Relaxed structures: amorphous Al51B25Si24 oxynitride with 19% N

A learned potential made each cell by melting and quenching, and DFT then relaxed it at 0 K.

A cell of the glass, with its volume free (Al21B10N11O48Si9), relaxed in r2SCAN+rVV10:
99
Lattice="10.3689 0 0 0 10.3689 0 0 0 10.3689" pbc="T T T"
O 2.146 2.8 0.063
B 3.398 3.256 0.131
O 9.551 3.618 0.152
Al 6.045 8.688 0.252
B 0.225 1.066 0.756
Al 8.666 5.492 1.011
Al 4.502 6.14 1.006
N 10.237 10.027 1.114
Al 6.681 1.37 1.16
O 2.81 5.745 1.225
Si 1.371 9.142 1.248
O 0.091 5.54 1.443
O 4.848 7.819 1.408
O 2.711 10.015 1.413
N 5.902 10.11 1.473
O 3.905 3.057 1.572
Al 10.149 3.588 1.805
O 5.465 4.885 1.776
O 10.331 1.834 1.851
B 5.22 3.605 1.897
O 7.861 6.795 1.862
Al 4.205 9.404 2.108
Si 1.54 5.503 2.172
O 6.102 2.647 2.375
O 8.548 4.18 2.423
O 7.837 1.059 2.644
O 1.401 3.856 2.617
O 1.087 8.247 2.559
Al 9.442 0.165 2.793
Al 2.784 2.845 3.097
O 8.443 9.031 3.197
Si 7.925 7.434 3.333
B 2.042 7.612 3.318
Al 6.721 9.787 3.266
O 3.259 8.255 3.473
N 1.75 6.272 3.663
O 6.374 7.988 3.722
O 4.894 9.936 3.878
Al 6.97 2.053 3.992
Al 7.782 4.712 3.957
O 10.308 0.541 4.208
N 2.576 1.43 4.218
O 3.533 4.036 4.25
O 6.073 4.663 4.439
N 8.455 6.314 4.447
Al 4.749 8.037 4.435
O 5.286 2.189 4.762
O 7.135 0.468 4.93
Al 4.126 0.795 5.002
Si 1.105 1.238 5.035
O 7.968 3.173 5.003
Al 2.61 5.416 4.98
Si 4.937 3.778 5.14
O 4.038 6.435 5.231
O 0.602 2.61 5.782
Al 9.242 6.493 6.042
O 10.308 7.832 6.089
O 5.049 8.153 6.182
O 1.324 0.133 6.32
O 1.731 4.928 6.356
Si 7.589 0.407 6.504
B 4.454 6.923 6.47
O 9.511 4.67 6.589
N 4.022 0.191 6.729
O 9.151 0.296 6.703
O 4.66 3.853 6.693
Al 8.001 3.569 6.782
Si 0.641 3.866 6.833
Al 10.294 9.36 6.838
O 7.119 1.866 7.316
O 6.863 9.693 7.378
Si 2.553 0.281 7.496
O 8.09 6.752 7.454
Al 5.173 9.356 7.503
N 4.322 6.388 7.717
O 6.875 4.678 7.794
O 2.351 1.632 8.314
Al 4.895 4.707 8.254
O 2.091 9.294 8.316
B 7.716 5.654 8.374
O 8.671 3.069 8.472
N 0.67 3.43 8.49
N 10.076 8.795 8.687
B 4.837 7.115 8.859
Si 7.499 2.016 8.987
Al 8.667 7.526 8.979
N 5.07 8.483 9.078
B 1.115 8.723 9.091
B 1.488 2.318 9.216
B 9.821 3.47 9.221
O 4.163 3.76 9.557
N 8.312 5.841 9.615
O 0.529 1.28 9.83
O 5.229 6.101 9.776
O 8.171 0.836 9.854
Al 9.139 9.784 9.98
O 6.405 2.414 10.075
O 7.804 8.612 10.088
O 1.461 8.185 10.304

A cell of the glass, with its volume free (Al19B10N11O47Si10), relaxed in r2SCAN+rVV10:
97
Lattice="10.4181 0 0 0 10.4181 0 0 0 10.4181" pbc="T T T"
Si 1.137 7.234 0.173
O 0.751 8.869 0.341
O 1.49 0.697 0.449
O 4.145 1.825 0.61
O 9.701 4.553 0.594
N 7.273 6.159 0.639
O 7.042 1.311 0.784
B 1.617 9.859 0.877
O 9.508 2.269 0.955
O 4.906 8.333 1.01
Al 0.751 1.97 1.254
O 5.859 3.532 1.268
B 9.095 3.632 1.371
Si 2.355 4.778 1.372
N 1.385 6.201 1.53
O 1.577 3.378 1.718
O 2.455 9.446 1.836
Al 6.806 4.971 1.889
O 9.741 7.231 1.913
Al 7.043 2.317 2.234
Al 4.339 2.843 2.167
N 8.141 3.759 2.383
N 3.685 4.617 2.382
Al 3.91 8.831 2.443
B 0.378 6.497 2.487
O 9.4 9.419 2.627
B 9.054 8.08 2.728
O 0.512 1.322 2.953
O 5.669 2.01 3.263
O 6.014 5.832 3.411
Si 9.873 0.221 3.556
O 8.121 7.601 3.564
O 3.314 2.091 3.652
Al 3.971 5.801 3.679
N 3.701 7.552 3.686
O 0.385 6.327 3.802
O 4.491 9.886 3.923
O 8.492 0.996 4.036
Al 1.624 2.295 4.023
Si 6.932 6.86 4.347
Al 4.716 1.161 4.476
O 0.448 10.031 4.703
O 0.563 3.464 4.755
Si 4.487 8.456 4.848
O 6.082 8.096 4.93
B 7.852 0.393 5.144
O 2.736 5.603 5.225
Al 1.119 6.457 5.307
O 6.686 0.858 5.639
O 7.493 5.956 5.598
O 8.52 9.706 5.615
O 1.803 1.301 5.673
B 0.935 0.274 5.837
O 4.326 0.966 6.244
O 0.251 7.766 6.209
Si 0.348 3.808 6.308
B 6.491 5.293 6.306
O 5.215 5.883 6.333
O 3.947 8.405 6.37
Si 9.708 9.08 6.533
O 0.287 5.447 6.581
Al 3.162 4.737 6.69
O 4.303 3.424 6.82
Al 3.005 2.01 6.975
O 9.429 3.217 6.981
O 1.848 3.518 6.969
N 6.686 4.087 7.02
O 0.371 10.263 6.99
Al 5.792 0.514 7.218
Al 4.555 7.133 7.423
B 5.418 3.733 7.694
Al 9.777 6.616 7.736
O 6.69 9.553 7.712
N 8.878 8.35 7.803
Si 8.149 3.753 7.921
O 3.228 5.899 7.998
O 8.658 5.305 8.388
B 7.615 8.872 8.362
O 2.762 1.601 8.611
O 5.331 1.159 8.858
O 5.201 3.744 8.993
N 5.192 7.571 9.016
N 7.753 2.712 9.129
B 2.931 5.93 9.375
O 9.375 0.088 9.617
Si 3.835 1.028 9.638
N 10.229 6.956 9.558
Al 9.561 8.814 9.651
O 3.567 9.838 9.743
O 7.65 8.586 9.764
N 2.682 7.273 9.881
Si 4.027 8.315 9.949
Al 6.082 2.576 10.039
Al 8.492 1.421 10.145
O 2.695 4.829 10.128
Al 8.833 5.786 10.2
Al 6.367 7.516 10.408

A cell of the glass, with its volume free (Al22B10N12O50Si10), relaxed in r2SCAN+rVV10:
104
Lattice="10.6803 0 0 0 10.6803 0 0 0 10.6803" pbc="T T T"
Si 5.749 6.889 0.091
Al 3.143 10.101 0.195
O 4.82 10.129 0.353
B 7.669 1.689 0.528
O 0.966 3.418 0.461
N 4.175 6.444 0.612
O 10.471 9.898 0.638
O 2.209 1.037 0.675
Al 4.072 4.61 0.98
O 2.767 8.554 1.029
O 5.647 4.031 1.407
N 6.79 7.355 1.423
B 3.603 7.514 1.388
Si 9.534 6.643 1.619
Al 0.994 4.463 1.833
O 0.318 6.031 1.814
N 7.596 2.127 1.881
O 2.804 4.404 2.193
O 8.37 5.651 2.227
Al 10.2 9.71 2.335
Al 1.694 0.753 2.415
B 7.145 6.28 2.353
Si 6.232 2.962 2.494
O 9.331 8.054 2.473
O 4.879 1.964 2.637
Al 7.574 8.816 2.567
O 10.615 1.16 2.725
O 8.546 10.313 2.748
O 3.501 10.675 2.672
O 3.882 7.663 2.787
O 1.21 9.691 2.828
Al 8.824 1.379 3.02
Al 2.824 9.091 3.13
B 4.408 0.869 3.3
O 0.683 3.807 3.455
O 6.467 6.109 3.566
Al 2.499 3.544 3.702
O 6.336 8.876 3.733
O 2.162 1.84 3.763
O 6.639 3.593 3.898
Al 5.357 7.499 3.919
Al 0.367 1.779 4.525
O 4.726 0.604 4.578
O 9.204 1.901 4.685
O 2.459 4.771 4.948
Al 7.386 4.911 4.883
O 2.72 9.219 4.95
N 9.332 4.532 5.1
Al 0.524 4.563 5.108
O 0.487 0.176 5.242
O 4.276 7.153 5.244
B 5.389 1.078 5.666
B 9.371 5.762 5.836
O 0.935 2.932 5.931
Al 3.659 5.624 5.881
Si 1.716 10.162 5.897
N 8.132 6.405 5.957
O 6.389 0.278 6.136
Al 8.877 2.977 6.09
O 5.073 4.783 6.231
O 0.083 6.077 6.165
O 5.014 2.217 6.326
O 7.265 3.684 6.362
Al 3.22 8.125 6.37
O 2.631 0.52 6.761
O 6.446 7.83 6.87
Si 5.757 3.534 6.987
O 2.678 6.557 7.005
B 7.728 7.282 6.985
O 1.443 8.94 6.955
B 6.831 0.462 7.42
O 4.184 8.881 7.585
N 9.788 2.732 7.656
Si 0.723 3.019 7.662
Al 1.109 6.15 7.656
O 7.519 1.486 7.846
Si 5.679 8.617 8.036
O 1.243 4.493 8.064
O 8.444 7.584 8.116
Si 2.746 0.766 8.347
O 6.408 10.141 8.32
Al 0.858 9.115 8.63
N 5.679 3.675 8.672
N 1.695 2.037 8.791
O 10.11 10.083 8.82
O 4.201 1.091 8.913
Al 8.608 2.396 8.938
N 0.737 7.314 9.028
O 2.285 10.078 9.252
B 6.73 4.418 9.402
O 7.937 3.878 9.594
N 6.037 8.145 9.637
Al 5.046 2.36 9.747
B 10.417 7.061 9.845
Al 7.944 7.858 9.758
O 6.455 5.659 9.962
Al 6.274 10.189 10.163
Si 9.436 10.493 10.238
Si 2.036 2.471 10.429
O 6.424 1.411 10.49
N 8.875 1.376 10.457
O 8.003 9.573 10.463
O 3.576 3.182 10.57
N 9.342 6.973 10.632

A cell of the glass, with its volume free (Al21B11N12O50Si10), relaxed in r2SCAN+rVV10:
104
Lattice="10.7089 0 0 0 10.7089 0 0 0 10.7089" pbc="T T T"
Si 4.02 9.585 0.219
B 7.057 2.717 0.295
O 9.08 7.544 0.273
O 3.038 8.231 0.257
O 0.613 9.561 0.329
O 8.001 9.628 0.289
Al 9.827 0 0.395
N 3.014 0.196 0.426
O 10.377 4.3 0.383
B 7.953 8.269 0.574
Al 4.107 1.751 0.686
N 8.165 3.393 0.883
O 6.168 1.793 0.958
O 0.981 7.189 1.028
Al 7.042 0.197 1.175
O 6.875 7.679 1.218
O 8.647 0.951 1.317
O 0.431 1.055 1.283
Si 1.601 10.556 1.274
O 3.011 2.916 1.518
O 2.871 5.344 1.538
Si 10.121 7.223 1.521
N 5.249 9.558 1.543
B 10.237 4.571 1.72
Al 2.814 7.069 1.749
B 5.612 8.066 1.652
B 3.299 4.185 1.971
O 4.653 7.244 2.077
N 9.742 5.765 2.27
Al 8.816 2.486 2.396
O 9.8 8.483 2.518
O 4.35 1.137 2.58
O 10.353 3.491 2.641
N 1.628 10.329 2.948
O 6.801 0.173 2.978
Si 5.174 10.525 3.018
Al 0.502 1.089 3.132
O 4.071 3.992 3.175
Al 3.293 2.268 3.507
Al 8.596 5.289 3.626
O 2.268 7.516 3.565
O 9.499 1.194 3.663
O 7.916 3.496 3.747
O 1.502 2.372 3.823
O 6.708 5.809 3.838
Al 5.148 4.997 4.154
Al 9.342 8.438 4.174
Al 8.004 0.432 4.276
Al 0.598 3.83 4.33
Al 1.579 9.102 4.253
O 1.848 5.019 4.419
O 8.504 6.941 4.46
O 4.836 9.972 4.495
O 9.898 4.88 4.837
Si 2.489 6.409 4.831
B 7.155 6.747 4.806
O 8.028 9.49 4.805
O 3.559 1.457 5.028
O 4.135 6.199 5.022
N 0.009 8.958 5.186
Si 7.235 3.113 5.279
O 7.298 1.517 5.367
N 5.674 3.762 5.36
Si 3.837 0.019 5.632
O 2.568 9.637 5.661
N 6.595 7.272 5.94
O 1.972 7.086 6.184
O 0.318 3.357 6.266
B 10.261 9.581 6.324
O 8.228 3.852 6.399
Si 9.744 4.444 6.417
Al 7.444 8.799 6.396
Al 4.999 6.77 6.668
Si 4.862 3.817 6.849
O 10.681 0.085 6.919
O 3.294 3.235 7.008
Al 2.538 8.466 7.128
O 9.072 9.233 7.092
N 4.21 0.154 7.27
Al 1.591 3.295 7.542
O 4.924 5.261 7.508
O 10.047 5.568 7.522
N 4.265 8.153 7.521
O 5.574 2.591 7.649
O 6.634 9.667 7.642
Al 9.056 0.138 7.929
O 8.247 1.606 7.907
Si 5.041 9.563 8.009
Al 3.665 1.703 8.081
O 1.818 1.651 8.261
Al 0.948 0.15 8.443
B 0.487 5.74 8.382
O 1.336 4.691 8.48
O 1.703 9.259 8.545
B 8.128 2.558 8.857
O 0.688 6.922 9.006
B 5.616 2.495 9.061
O 9.242 3.244 9.326
O 10.081 0.215 9.361
N 6.907 2.73 9.592
N 4.4 2.186 9.667
O 4.995 9.686 9.658
Al 1.328 8.114 10.096
B 9.228 3.687 10.637

A cell of the glass, with its volume free (Al21B10N11O50Si10), relaxed in r2SCAN+rVV10:
102
Lattice="10.681 0 0 0 10.681 0 0 0 10.681" pbc="T T T"
N 9.76 5.693 0.019
N 1.709 4.667 0.108
Si 0.741 6.103 0.118
O 8.527 10.625 0.172
O 9.257 2.953 0.253
O 2.785 0.407 0.406
O 3.985 2.848 0.38
O 4.395 5.505 0.443
O 3.146 7.568 0.406
Al 8.23 1.575 0.548
O 7.31 6.466 0.451
O 9.176 8.33 0.497
Si 8.851 6.82 0.957
Al 3.239 4.398 1.098
Al 5.542 2.475 1.169
O 0.877 6.997 1.438
B 1.953 0.149 1.5
O 6.676 3.652 1.796
O 1.025 1.03 1.9
Al 2.343 7.768 2.029
O 8.1 1.485 2.411
N 2.068 9.613 2.382
O 3.289 3.687 2.64
Al 7.23 5.215 2.632
N 8.801 6.313 2.557
O 5.494 1.557 2.685
O 9.461 10.155 2.717
O 5.706 5.899 2.893
B 8.978 0.662 3.11
O 3.208 6.817 3.178
Al 0.386 10.655 3.203
Al 6.946 2.604 3.307
O 0.218 4.79 3.676
Si 10.04 6.194 3.725
B 2.597 10.089 3.69
Si 4.547 6.235 3.927
O 7.655 4.086 3.997
O 3.921 10.034 4.028
O 0.47 7.319 4.143
O 9.675 1.221 4.177
Si 3.232 3.565 4.237
Al 5.039 0.835 4.32
N 1.592 0.001 4.582
B 0.477 3.888 4.691
O 3.75 2.028 4.794
O 4.086 4.853 4.765
O 6.374 1.987 4.931
N 1.714 3.275 4.919
O 5.129 7.319 4.94
O 9.149 5.991 5.13
O 5.825 10.247 5.376
O 10.083 3.519 5.517
Al 8.485 4.305 5.519
Al 4.578 8.835 5.474
Al 2.079 1.591 5.592
Al 1.367 7.281 5.653
O 2.8 8.393 5.843
Al 9.549 1.685 5.875
B 6.745 2.279 6.238
Al 1.694 9.759 6.201
O 8.064 2.699 6.319
O 7.883 8.355 6.442
Al 8.513 6.845 6.521
O 8.726 0.173 6.577
O 0.433 8.587 6.591
Al 6.939 9.734 6.644
O 0.514 1.504 6.708
O 1.277 5.849 6.677
O 2.804 0.344 6.841
O 7.659 5.24 6.863
O 5.368 8.753 7.212
O 5.951 2.189 7.317
O 9.734 6.658 7.803
Si 0.44 5.787 8.047
Si 8.766 0.112 8.234
B 7.498 5.15 8.233
O 7.054 0.01 8.328
Al 0.303 2.237 8.308
Al 0.053 8.385 8.333
Al 3.131 10.503 8.454
O 9.437 1.519 8.685
Si 5.084 8.166 8.7
O 1.698 9.423 8.685
Al 5.97 1.351 8.847
N 0.141 4.152 8.807
O 6.839 6.203 8.765
O 8.072 4.192 8.991
N 4.071 6.849 9.001
N 9.433 9.434 8.992
O 4.138 1.202 9.096
N 1.053 6.928 9.253
O 4.083 9.34 9.278
Al 2.629 8.018 9.397
N 1.746 2.429 9.466
B 1.323 3.775 9.776
O 6.34 8.177 9.77
B 6.843 6.922 9.94
Si 9.371 4.22 9.975
Si 3.081 1.775 10.247
B 3.983 6.556 10.419
B 9.034 9.461 10.388
O 6.522 1.793 10.501

A cell of the glass, with its volume free (Al21B11N12O50Si10), relaxed in r2SCAN+rVV10:
104
Lattice="10.7785 0 0 0 10.7785 0 0 0 10.7785" pbc="T T T"
B 8 6.192 -0.001
O 9.28 3.255 0.143
O 10.705 9.467 0.237
Al 3.369 8.286 0.307
Si 5.66 2.293 0.394
Si 3.793 0.596 0.538
O 7.144 5.362 0.628
O 9.013 6.892 0.562
Si 9.028 1.738 0.887
N 2.414 0.791 1.442
O 5.242 0.854 1.442
Al 1.247 2.162 1.517
O 5.563 3.516 1.453
O 1.926 5.597 1.516
O 4.637 7.962 1.495
O 2.262 8.601 1.625
N 10.394 1.412 1.84
B 8.927 7.528 1.813
Al 0.553 9.002 1.759
O 7.729 1.633 1.858
Si 6.532 4.695 2.001
O 7.685 7.843 2.257
Al 6.035 7.486 2.49
N 10.136 7.848 2.493
B 2.244 0.026 2.641
O 5.743 5.817 2.807
N 1.837 3.314 2.908
Al 3.646 8.668 2.914
B 10.395 0.431 2.953
O 7.687 4.083 2.968
N 0.897 10.368 3.122
Al 4.763 0.819 3.213
Al 1.626 5.177 3.204
B 3.041 2.912 3.297
N 3.402 10.413 3.383
Al 7.833 1.203 3.576
O 4.202 2.454 3.554
B 10.574 7.307 3.746
O 5.361 8.584 3.739
N 9.288 0.155 3.791
O 0.27 6.059 3.917
O 6.296 0.279 3.982
O 2.522 7.944 4.14
B 7.893 3.947 4.317
O 2.901 5.608 4.353
Al 1.443 9.321 4.658
O 10.648 8.313 4.817
O 7.645 2.608 4.851
B 2.945 6.812 4.923
Si 6 9.597 4.892
O 8.31 4.937 5.103
Al 9.307 9.631 5.069
N 7.561 9.102 5.475
O 4.809 10.197 5.827
O 3.382 1.708 6.007
O 5.752 7.847 6.144
O 3.373 7.177 6.151
N 1.956 10.162 6.167
O 10.328 3.425 6.263
B 7.105 8.015 6.273
Si 3.455 0.125 6.444
O 10.052 10.254 6.513
Al 9.171 4.681 6.612
O 5.429 2.623 6.735
Al 7.131 2.581 6.707
B 4.118 2.472 6.878
Si 0.67 10.767 7.101
O 0.76 1.608 7.206
O 7.719 7.16 7.155
Si 4.6 7.3 7.193
B 10.69 2.656 7.282
O 9.917 5.99 7.536
N 7.782 4.031 7.719
O 2.04 5.569 7.651
O 7.913 1.384 7.806
N 5.094 5.818 7.844
O 3.426 3.192 7.92
O 3.744 0.287 8.023
Al 6.859 5.578 8.067
Al 3.546 4.979 8.173
O 4.328 8.366 8.349
Al 0.675 6.213 8.354
Al 9.019 7.404 8.37
O 10.157 2.972 8.58
O 0.722 10.299 8.677
O 10.775 7.749 8.916
O 8.954 9.247 8.91
Al 4.725 9.954 8.895
Al 7.917 10.766 8.967
Al 8.274 2.693 9.113
O 6.36 10.19 9.214
O 7.882 6.365 9.404
Si 10.549 9.289 9.468
Al 2.949 2.879 9.641
O 3.179 4.631 9.979
O 0.628 5.295 9.967
O 6.792 2.572 10.105
Al 10.745 3.651 10.061
O 8.802 0.95 10.209
O 2.555 7.09 10.151
N 4.203 1.9 10.363
O 3.85 9.921 10.521
O 1.394 2.779 10.578
Si 2.108 5.664 10.738
